Relaxed crystal structures

RuSn (P6/mmm), relaxed in r2SCAN:
{"group": "P6/mmm", "cell": {"a": 5.557, "c": 4.429}, "sites": [["Ru", "3f", 0.5, 0, 0], ["Sn", "1a", 0, 0, 0], ["Sn", "2d", "1/3", "2/3", 0.5]]}

MgRu2Sn (Fm-3m), relaxed in r2SCAN:
{"group": "Fm-3m", "cell": {"a": 6.289}, "sites": [["Sn", "4a", 0, 0, 0], ["Mg", "4b", 0.5, 0.5, 0.5], ["Ru", "8c", 0.25, 0.25, 0.25]]}

Ru2Rh5Sn (P4/mmm), relaxed in r2SCAN:
{"group": "P4/mmm", "cell": {"a": 3.842, "c": 7.782}, "sites": [["Sn", "1a", 0, 0, 0], ["Rh", "1c", 0.5, 0.5, 0], ["Rh", "4i", 0, 0.5, 0.2654], ["Ru", "1b", 0, 0, 0.5], ["Ru", "1d", 0.5, 0.5, 0.5]]}
